Relaxed structures: P212121 GeF2(101) on Pna21 BeSiN2(010)

1 cell of GeF2(101) on 2 of BeSiN2(010), with [010] along [100]; the film is strained by +2.8% and −2.4% in the plane and +0.1% along its normal. The learned potential PET-MAD placed the film on the substrate, for up to three pairs of terminations. DFT then relaxed up to 6 Å on each side of the interface, with the rest of the substrate held and the rest of the film rigid, and the same atoms of each slab alone.

The interface (24 Be, 40 F, 20 Ge, 48 N and 24 Si atoms), relaxed in r2SCAN+rVV10:
156
Lattice="0 4.9695 0 -9.3444 0 0 0 0 50.4" pbc="T T F"
N -8.725 0.455 7.241
N -4.053 0.455 7.241
N -6.356 2.101 7.176
N -1.684 2.101 7.176
Si -7.089 0.672 7.429
Si -2.417 0.672 7.429
Be -4.794 1.942 7.385
Be -0.122 1.942 7.385
Be -6.993 2.931 8.53
Be -2.321 2.931 8.53
N -8.773 2.904 8.621
N -4.101 2.904 8.621
Si -9.334 4.538 8.583
Si -4.662 4.538 8.583
N -6.409 4.565 8.572
N -1.736 4.565 8.572
N -8.784 0.411 10.031
N -4.112 0.411 10.031
Be -7.01 0.413 10.089
Be -2.338 0.413 10.089
Si -9.341 2.058 10.055
N -6.414 2.089 10.069
Si -4.669 2.058 10.055
N -1.741 2.089 10.069
N -8.751 2.878 11.462
Si -7.006 2.907 11.477
N -4.079 2.878 11.462
Si -2.333 2.907 11.477
N -6.444 4.547 11.495
N -1.772 4.547 11.495
Be -9.343 4.559 11.478
Be -4.671 4.559 11.478
N -8.754 0.394 12.928
Si -7.006 0.422 12.911
N -4.082 0.394 12.928
Si -2.333 0.422 12.911
Be -9.343 2.075 12.91
N -6.444 2.062 12.893
Be -4.671 2.075 12.91
N -1.772 2.062 12.893
Be -7.007 2.895 14.347
Be -2.335 2.895 14.347
Si -9.342 4.548 14.346
Si -4.669 4.548 14.346
N -6.418 4.576 14.329
N -1.746 4.576 14.329
N -8.78 2.907 14.364
N -4.108 2.907 14.364
N -8.78 0.422 15.762
Be -7.007 0.41 15.779
N -4.108 0.422 15.762
Be -2.335 0.41 15.779
Si -9.342 2.063 15.78
N -6.418 2.091 15.797
Si -4.669 2.063 15.78
N -1.746 2.091 15.797
N -8.754 2.878 17.198
Si -7.006 2.907 17.215
N -4.082 2.878 17.198
Si -2.333 2.907 17.215
N -6.444 4.547 17.233
N -1.772 4.547 17.233
Be -9.343 4.559 17.217
Be -4.671 4.559 17.217
Si -7.006 0.423 18.647
Be -9.343 2.077 18.64
N -6.442 2.062 18.632
Be -4.669 2.074 18.647
N -1.771 2.062 18.632
N -8.754 0.397 18.66
N -4.082 0.394 18.667
Si -2.333 0.421 18.655
N -8.784 2.905 20.066
Be -7.012 2.897 20.069
N -4.113 2.9 20.085
Be -2.341 2.894 20.074
Si -9.339 4.548 20.077
Si -4.659 4.545 20.089
N -6.416 4.576 20.071
N -1.746 4.579 20.084
N -8.77 0.436 21.494
Be -7.005 0.414 21.489
N -4.104 0.424 21.513
Si -9.334 2.078 21.508
N -6.407 2.089 21.542
Si -4.653 2.07 21.535
N -1.739 2.086 21.534
Be -2.341 0.43 21.561
N -8.749 2.966 22.829
N -4.059 2.928 22.88
Si -7.08 2.952 22.894
Si -2.377 2.962 22.868
Be -4.656 4.498 22.94
Be -0.019 4.509 22.898
N -6.395 4.528 23.04
N -1.742 4.55 23.043
Ge -6.968 0.887 24.241
F -1.844 2.154 24.228
F -4.094 0.228 24.316
F -8.753 0.286 24.255
Ge -2.141 0.164 24.832
F -6.58 0.209 25.815
F -8.162 2.368 26.033
F -3.346 2.526 26.333
Ge -5.061 2.96 26.252
F -0.812 3.233 27.397
Ge -8.386 3.397 27.497
F -4.768 4.31 27.536
Ge -5.172 1.171 28.516
F -8.328 1.677 28.716
F -3.566 0.866 29.236
Ge -2.302 3.711 29.468
F -0.833 4.917 29.6
F -6.105 0.142 29.718
F -5.285 2.614 30.075
F -0.961 2.406 30.339
Ge -8.815 1.247 30.486
F -7.705 3.225 30.902
F -2.765 4.114 31.249
Ge -5.984 3.726 31.417
Ge -3.1 1.196 32.352
F -6.133 1.669 32.614
F -1.411 0.864 32.98
Ge -0.141 3.722 33.343
F -8.012 4.9 33.389
F -3.912 0.111 33.7
F -3.087 2.614 33.935
F -8.107 2.406 34.199
Ge -6.617 1.247 34.346
F -5.507 3.225 34.762
F -0.567 4.114 35.109
Ge -3.786 3.726 35.278
Ge -0.901 1.196 36.212
F -3.935 1.669 36.474
F -8.557 0.864 36.84
Ge -7.287 3.722 37.204
F -5.814 4.9 37.249
F -1.714 0.111 37.56
F -0.889 2.614 37.795
F -5.934 2.426 38.103
Ge -4.441 1.245 38.205
F -3.266 3.278 38.695
F -7.774 4.173 38.919
Ge -1.552 3.753 39.135
Ge -7.93 1.17 40.257
F -6.219 0.731 40.562
F -1.741 1.654 40.59
F -3.572 4.921 41.304
Ge -4.973 3.58 41.361
F -8.529 4.785 41.533
F -7.725 2.312 42.08
Ge -2.228 1.119 42.264
F -3.575 2.447 42.352
F -0.768 3.099 42.822
F -5.55 4.174 42.927
Ge -8.427 3.685 43.16

The strained slab of P212121 GeF2(101) alone (40 F and 20 Ge atoms), relaxed in r2SCAN+rVV10:
60
Lattice="0 4.9695 0 -9.3444 0 0 0 0 32" pbc="T T F"
Ge -7.85 1.164 6.761
F -1.298 1.647 7.024
F -6.186 0.541 7.153
F -3.37 4.966 7.547
Ge -4.662 3.606 7.661
F -8.598 4.821 7.881
F -7.673 2.333 8.33
Ge -1.918 1.089 8.588
F -3.276 2.475 8.609
F -0.652 3.134 9.368
F -5.136 4.123 9.357
Ge -8.29 3.628 9.649
Ge -5.34 1.217 10.671
F -8.333 1.665 10.934
F -3.681 0.732 11.251
Ge -2.35 3.695 11.663
F -0.898 4.898 11.7
F -6.144 0.099 11.969
F -5.293 2.61 12.25
F -0.969 2.402 12.514
Ge -8.823 1.243 12.661
F -7.713 3.221 13.077
F -2.773 4.11 13.424
Ge -5.992 3.722 13.593
Ge -3.108 1.192 14.527
F -6.142 1.665 14.789
F -1.419 0.86 15.155
Ge -0.149 3.718 15.519
F -8.02 4.896 15.565
F -3.92 0.107 15.875
F -3.095 2.61 16.11
F -8.116 2.402 16.375
Ge -6.625 1.243 16.521
F -5.515 3.221 16.937
F -0.575 4.11 17.285
Ge -3.794 3.722 17.453
Ge -0.91 1.192 18.387
F -3.943 1.665 18.649
F -8.565 0.86 19.016
Ge -7.296 3.718 19.379
F -5.822 4.896 19.425
F -1.722 0.107 19.736
F -0.897 2.61 19.971
F -5.943 2.422 20.278
Ge -4.449 1.241 20.38
F -3.274 3.274 20.87
F -7.782 4.17 21.094
Ge -1.56 3.749 21.31
Ge -7.938 1.166 22.432
F -6.227 0.727 22.738
F -1.749 1.65 22.765
Ge -4.981 3.576 23.537
F -3.58 4.917 23.479
F -8.537 4.781 23.709
F -7.733 2.309 24.256
Ge -2.236 1.115 24.439
F -3.583 2.443 24.527
F -0.776 3.095 24.998
F -5.558 4.17 25.103
Ge -8.435 3.681 25.335

The interface (24 Be, 40 F, 20 Ge, 48 N and 24 Si atoms), relaxed in r2SCAN+rVV10:
156
Lattice="0 4.9695 0 -9.3444 0 0 0 0 50.4" pbc="T T F"
N -8.76 2.895 6.815
N -4.087 2.895 6.815
N -6.373 4.52 6.881
N -1.701 4.52 6.881
Si -7.159 3.055 7.043
Si -2.487 3.055 7.043
Be -4.768 4.339 7.036
Be -0.096 4.339 7.036
Si -7.004 0.424 8.226
Si -2.332 0.424 8.226
Be -9.341 2.042 8.154
N -6.425 2.042 8.203
Be -4.668 2.042 8.154
N -1.753 2.042 8.203
N -8.75 0.374 8.255
N -4.078 0.374 8.255
N -8.775 2.905 9.707
Be -7.014 2.905 9.728
N -4.103 2.905 9.707
Be -2.342 2.905 9.728
Si -9.341 4.543 9.697
Si -4.669 4.543 9.697
N -6.42 4.585 9.672
N -1.748 4.585 9.672
N -8.78 0.425 11.1
Be -7.007 0.41 11.112
N -4.108 0.425 11.1
Be -2.335 0.41 11.112
Si -9.342 2.063 11.113
N -6.418 2.091 11.131
Si -4.669 2.063 11.113
N -1.746 2.091 11.131
N -8.754 2.878 12.532
Si -7.006 2.907 12.549
N -4.082 2.878 12.532
Si -2.333 2.907 12.549
N -6.444 4.547 12.567
N -1.772 4.547 12.567
Be -9.343 4.559 12.55
Be -4.671 4.559 12.55
N -8.754 0.394 14
Si -7.006 0.422 13.983
N -4.082 0.394 14
Si -2.333 0.422 13.983
Be -9.343 2.075 13.982
N -6.444 2.062 13.965
Be -4.671 2.075 13.982
N -1.772 2.062 13.965
N -8.78 2.907 15.436
Be -7.007 2.895 15.419
N -4.108 2.907 15.436
Be -2.335 2.895 15.419
Si -9.342 4.548 15.418
Si -4.669 4.548 15.418
N -6.418 4.576 15.401
N -1.746 4.576 15.401
N -8.78 0.422 16.834
N -4.108 0.422 16.834
Be -7.007 0.41 16.851
Be -2.335 0.41 16.851
Si -9.342 2.063 16.852
N -6.418 2.091 16.869
Si -4.669 2.063 16.852
N -1.746 2.091 16.869
N -8.755 2.88 18.27
Si -7.005 2.908 18.295
N -4.085 2.88 18.271
Si -2.337 2.913 18.283
N -6.447 4.55 18.306
Be -9.339 4.56 18.283
Be -4.679 4.56 18.283
N -1.771 4.551 18.297
N -8.763 0.393 19.711
Si -7.013 0.424 19.725
N -4.094 0.389 19.711
Si -2.347 0.433 19.697
Be -9.339 2.075 19.708
N -6.448 2.068 19.722
Be -4.679 2.072 19.714
N -1.779 2.076 19.706
N -1.753 4.608 21.14
N -8.78 2.929 21.178
Be -7.017 2.916 21.214
N -4.12 2.923 21.194
Be -2.351 2.934 21.162
Si -9.336 4.569 21.161
N -6.423 4.584 21.152
Si -4.675 4.561 21.164
Be -2.434 0.623 22.369
N -8.761 0.456 22.504
N -4.041 0.467 22.489
Si -4.722 1.994 22.525
Si -0.038 1.996 22.495
Be -7.08 0.429 22.572
N -1.748 2.132 22.608
N -6.425 2.077 22.687
F -4.182 2.732 23.925
F -8.895 2.756 23.899
F -6.646 4.578 23.905
Ge -2.097 3.317 24.117
Ge -6.776 2.733 24.478
F -1.974 1.941 25.301
F -4.75 1.033 26.267
F -0.395 4.928 26.313
Ge -0.638 1.57 27.043
Ge -4.054 4.538 27.003
F -5.881 3.868 27.262
F -2.276 1.135 27.76
Ge -6.617 0.42 28.537
F -4.639 0.241 28.826
F -9.305 0.641 29.029
Ge -3.291 2.72 29.751
F -1.86 3.929 29.806
F -6.989 4.123 29.855
F -6.299 1.663 30.323
F -1.976 1.455 30.587
Ge -0.485 0.295 30.734
F -8.719 2.273 31.149
F -3.78 3.163 31.497
Ge -6.999 2.774 31.665
Ge -4.114 0.244 32.6
F -7.148 0.718 32.861
F -2.425 4.882 33.228
Ge -1.156 2.771 33.591
F -9.026 3.948 33.637
F -4.926 4.129 33.948
F -4.101 1.663 34.183
F -9.122 1.455 34.447
Ge -7.631 0.295 34.594
F -6.521 2.273 35.01
F -1.582 3.163 35.357
Ge -4.801 2.774 35.526
Ge -1.916 0.244 36.46
F -4.95 0.718 36.722
F -0.227 4.882 37.088
Ge -8.302 2.771 37.452
F -6.828 3.948 37.497
F -2.728 4.129 37.808
F -1.903 1.663 38.043
F -6.949 1.475 38.351
Ge -5.455 0.294 38.453
F -4.28 2.327 38.943
F -8.789 3.222 39.167
Ge -2.566 2.802 39.383
Ge -8.944 0.219 40.505
F -2.755 0.702 40.838
F -7.234 4.749 40.81
Ge -5.988 2.628 41.609
F -4.587 3.969 41.552
F -0.199 3.833 41.781
F -8.74 1.361 42.328
Ge -3.243 0.168 42.512
F -4.589 1.496 42.6
F -1.782 2.147 43.07
F -6.565 3.223 43.175
Ge -0.097 2.733 43.408
